Relaxed structures: ScRh2Si2

In ScRh2Si2, one Rh atom in 10 was replaced by Ni, Ag or Pt. All runs used one cell of 25 atoms, in which the atoms and the lattice relaxed.

ScRh2Si2 (I4/mmm), relaxed in PBEsol (Quantum ESPRESSO):
{"group": "I4/mmm", "cell": {"a": 3.948, "c": 9.747}, "sites": [["Rh", "4d", 0, 0.5, 0.25], ["Sc", "2a", 0, 0, 0], ["Si", "4e", 0, 0, 0.3807]]}

Ni substituting for Rh in ScRh2Si2 (I4/mmm), 1 in 10, relaxed in r2SCAN (VASP):
{"group": "I-4", "cell": {"a": 8.826, "c": 9.786}, "sites": [["Ni", "2c", 0, 0.5, 0.25], ["Rh", "2d", 0, 0.5, 0.75], ["Rh", "8g", 0.0988, 0.2035, 0.2495], ["Rh", "8g", 0.1003, 0.1988, 0.7515], ["Sc", "2a", 0, 0, 0], ["Sc", "8g", 0.1007, 0.7011, 0.501], ["Si", "4e", 0, 0, 0.3807], ["Si", "8g", 0.0983, 0.6956, 0.1187], ["Si", "8g", 0.101, 0.6998, 0.8808]]}

Ni substituting for Rh in ScRh2Si2 (I4/mmm), 1 in 10, relaxed in PBEsol (Quantum ESPRESSO):
{"group": "I-4", "cell": {"a": 8.769, "c": 9.768}, "sites": [["Ni", "2c", 0, 0.5, 0.25], ["Rh", "2d", 0, 0.5, 0.75], ["Rh", "8g", 0.0989, 0.2036, 0.2495], ["Rh", "8g", 0.1002, 0.1987, 0.7518], ["Sc", "2a", 0, 0, 0], ["Sc", "8g", 0.1008, 0.7014, 0.5012], ["Si", "4e", 0, 0, 0.3811], ["Si", "8g", 0.0981, 0.6953, 0.1183], ["Si", "8g", 0.1013, 0.6998, 0.8811]]}

Ag substituting for Rh in ScRh2Si2 (I4/mmm), 1 in 10, relaxed in r2SCAN (VASP):
{"group": "I-4", "cell": {"a": 8.893, "c": 9.85}, "sites": [["Ag", "2c", 0, 0.5, 0.25], ["Rh", "2d", 0, 0.5, 0.75], ["Rh", "8g", 0.0986, 0.2023, 0.2518], ["Rh", "8g", 0.0995, 0.1996, 0.7485], ["Sc", "2a", 0, 0, 0], ["Sc", "8g", 0.1004, 0.7025, 0.5049], ["Si", "4e", 0, 0, 0.381], ["Si", "8g", 0.1007, 0.7012, 0.8784], ["Si", "8g", 0.1042, 0.71, 0.1128]]}

Ag substituting for Rh in ScRh2Si2 (I4/mmm), 1 in 10, relaxed in PBEsol (Quantum ESPRESSO):
{"group": "I-4", "cell": {"a": 8.827, "c": 9.84}, "sites": [["Ag", "2c", 0, 0.5, 0.25], ["Rh", "2d", 0, 0.5, 0.75], ["Rh", "8g", 0.0987, 0.2027, 0.2518], ["Rh", "8g", 0.099, 0.1994, 0.7484], ["Sc", "2a", 0, 0, 0], ["Sc", "8g", 0.1006, 0.7024, 0.5046], ["Si", "4e", 0, 0, 0.3816], ["Si", "8g", 0.1008, 0.7011, 0.8789], ["Si", "8g", 0.104, 0.7101, 0.1126]]}

Pt substituting for Rh in ScRh2Si2 (I4/mmm), 1 in 10, relaxed in r2SCAN (VASP):
{"group": "I-4", "cell": {"a": 8.871, "c": 9.821}, "sites": [["Pt", "2c", 0, 0.5, 0.25], ["Rh", "2d", 0, 0.5, 0.75], ["Rh", "8g", 0.0988, 0.1997, 0.7496], ["Rh", "8g", 0.1, 0.2012, 0.2502], ["Sc", "2a", 0, 0, 0], ["Sc", "8g", 0.0999, 0.7008, 0.5009], ["Si", "4e", 0, 0, 0.3812], ["Si", "8g", 0.1006, 0.6997, 0.8804], ["Si", "8g", 0.102, 0.7045, 0.1167]]}

Pt substituting for Rh in ScRh2Si2 (I4/mmm), 1 in 10, relaxed in PBEsol (Quantum ESPRESSO):
{"group": "I-4", "cell": {"a": 8.815, "c": 9.8}, "sites": [["Pt", "2c", 0, 0.5, 0.25], ["Rh", "2d", 0, 0.5, 0.75], ["Rh", "8g", 0.0988, 0.1997, 0.7495], ["Rh", "8g", 0.0999, 0.2013, 0.2503], ["Sc", "2a", 0, 0, 0], ["Sc", "8g", 0.0998, 0.7006, 0.5009], ["Si", "4e", 0, 0, 0.3815], ["Si", "8g", 0.1005, 0.6997, 0.8806], ["Si", "8g", 0.102, 0.7047, 0.1165]]}
